Relaxed structures from a DFT study of the aqueous cleavage of the Ti-O bond of Ti(OH)3-OTi(OH)3 (a cluster model of TiO2) by H2O2 (keeping its O-O bond); 3 further explicit waters

They can include metastable forms and fragments. Learned potentials proposed many of the starting structures.

The reactants' complex (14 H, 12 O and 2 Ti atoms, singlet), relaxed in B3LYP-D4 in a continuum of water:
28
pbc="F F F"
O 2.51 1.803 2.307
Ti 1.563 1.016 0.966
O 1.413 -0.772 1.186
O 2.398 1.267 -0.664
O -0.072 1.769 0.942
Ti -1.713 1.815 0.133
O -2.652 3.307 0.632
O -1.43 1.786 -1.647
O -2.668 0.375 0.666
O 1.473 -2.307 -1.049
O 0.219 -1.993 -1.682
O -1.841 -2.141 0.096
O -0.541 -1.989 2.486
O 0.72 0.458 -2.621
H 3.128 1.342 2.897
H 0.704 -1.227 1.738
H 3.004 2.003 -0.847
H -2.494 4.186 0.251
H -0.675 1.317 -2.092
H -2.431 -0.559 0.425
H 1.456 -1.753 -0.222
H 0.389 -1.1 -2.099
H -2.46 -2.824 -0.201
H -1.115 -2.108 -0.579
H -1.09 -2.178 1.686
H -0.275 -2.857 2.827
H 1.054 0.569 -3.524
H 1.428 0.793 -2.011

The products' complex (14 H, 12 O and 2 Ti atoms, singlet), relaxed in B3LYP-D4 in a continuum of water:
28
pbc="F F F"
O 0.103 2.066 -1.085
Ti 1.703 1.388 -0.634
O 2.914 2.041 -1.84
O 1.652 -0.425 -0.7
O 2.165 1.847 1.102
Ti -1.879 -0.804 0.449
O -2.128 0.617 -0.775
O -0.202 -1.514 0.911
O -1.328 0.883 1.741
O -3.165 -0.991 1.778
O -3.282 -1.997 0.745
O -1.727 -1.987 -1.331
O 0.968 0.151 2.892
O 0.288 -1.333 -2.914
H -0.754 1.552 -1.011
H 1.53 0.758 2.35
H 0.993 -0.896 -0.108
H -2.501 0.396 -1.643
H 3.867 1.869 -1.766
H -1.094 1.682 1.241
H -0.533 0.688 2.307
H 0.919 -1.014 -2.226
H 2.028 2.748 1.438
H -0.965 -1.779 -1.954
H 0.213 -1.208 1.742
H 1.21 0.297 3.819
H 0.725 -2.089 -3.335
H -1.72 -2.947 -1.192

An intermediate (14 H, 12 O and 2 Ti atoms, singlet), relaxed in B3LYP-D4 in a continuum of water:
28
pbc="F F F"
O -2.45 1.592 -1.101
Ti -0.781 2.311 -0.68
O 0.468 2.026 -2.037
O -0.919 4.088 -0.29
O -0.159 1.37 0.643
Ti 1.008 -0.13 1.083
O -0.724 -1.066 1.987
O -0.042 -1.03 -0.689
O 2.243 0.559 -0.606
O 2.322 0.817 2.013
O 1.313 0.269 2.887
O 1.936 -1.806 0.966
O 1.324 -3.387 -1.067
O -2.653 -0.8 0.119
H -3.122 2.074 -1.607
H 0.714 2.711 -2.678
H -0.646 4.518 0.536
H -1.548 -0.983 1.442
H -1.017 -1.1 -0.584
H 2.601 -0.188 -1.111
H 1.708 1.092 -1.253
H -3.441 -1.328 -0.078
H 0.876 -4.19 -0.759
H 2.733 -1.887 1.511
H 0.284 -1.925 -0.943
H 1.682 -2.954 -0.245
H -2.767 0.078 -0.328
H -0.944 -0.732 2.87

An intermediate (14 H, 12 O and 2 Ti atoms, singlet), relaxed in B3LYP-D4 in a continuum of water:
28
pbc="F F F"
O 0.088 0.045 -2.451
Ti 1.383 0.939 -1.381
O 2.849 0.955 -2.145
O 0.852 2.698 -0.974
O 1.511 -0.158 0.218
Ti 0.063 -1.12 1.408
O -1.326 -2.203 1.985
O -1.229 0.398 0.83
O -0.518 -1.887 -0.618
O 1.151 -1.11 2.918
O 0.305 0.053 2.86
O 1.285 -2.894 1.069
O -0.589 2.933 1.282
O -2.416 0.574 -1.565
H 0.293 -0.277 -3.342
H -0.003 2.956 0.48
H 1.394 3.46 -1.228
H -2.206 -2.181 1.582
H -1.009 1.341 1.08
H -1.452 -2.137 -0.686
H -0.342 -1.277 -1.378
H -1.571 0.459 -2.065
H 2.401 -0.478 0.434
H 1.236 -3.192 0.145
H -1.693 0.428 -0.052
H 0.01 3.03 2.039
H -2.695 1.486 -1.736
H 2.229 -2.84 1.292

An intermediate (14 H, 12 O and 2 Ti atoms, singlet), relaxed in B3LYP-D4 in a continuum of water:
28
pbc="F F F"
O -1.033 -0.844 -1.882
Ti -1.853 -0.677 -0.297
O -1.09 -1.919 0.89
O -3.65 -0.935 -0.43
O -1.526 0.966 0.348
Ti -0.291 2.111 1.07
O 1.034 2.529 -0.177
O -0.179 1.984 2.899
O -1.203 3.707 1.059
O 0.887 -0.658 2.264
O 1.159 0.357 1.288
O 1.006 -3.279 -0.308
O 2.313 -0.897 -0.638
O 0.984 0.856 -2.346
H -0.311 -0.211 -2.155
H -1.657 -2.447 1.476
H -4.082 -1.398 -1.166
H 1.976 2.535 0.059
H 0.167 1.153 3.272
H -1.245 4.293 0.288
H 0.124 -1.152 1.854
H 1.623 -0.134 0.515
H 0.202 -2.888 0.107
H 0.687 -3.713 -1.114
H 1.954 -0.416 -1.414
H 1.872 -1.783 -0.635
H 0.975 1.551 -1.641
H 1.159 1.309 -3.185

An intermediate (14 H, 12 O and 2 Ti atoms, singlet), relaxed in B3LYP-D4 in a continuum of water:
28
pbc="F F F"
O -2.32 -0.655 1.993
Ti -1.327 -1.99 1.157
O 0.272 -1.993 1.962
O -2.17 -3.604 1.288
O -1.146 -1.573 -0.59
Ti -0.56 -0.426 -1.896
O 1.496 1.919 1.218
O -1.278 -1.008 -3.474
O -1.129 1.193 -1.37
O 1.295 -0.84 -1.666
O 1.334 0.237 -2.65
O 2.335 -0.709 0.849
O -1.294 1.755 1.246
O 2.191 2.278 -1.357
H -3.29 -0.659 1.942
H 1.096 -1.569 1.588
H -1.972 -4.262 1.974
H 0.517 1.856 1.291
H -1.804 -0.453 -4.073
H -1.223 1.484 -0.42
H 1.777 3.083 -1.705
H 3.246 -1.031 0.92
H 1.676 1.059 -2.125
H 2.106 -0.723 -0.111
H -1.829 2.495 1.572
H 1.816 0.991 1.24
H -1.713 0.929 1.602
H 1.898 2.218 -0.404
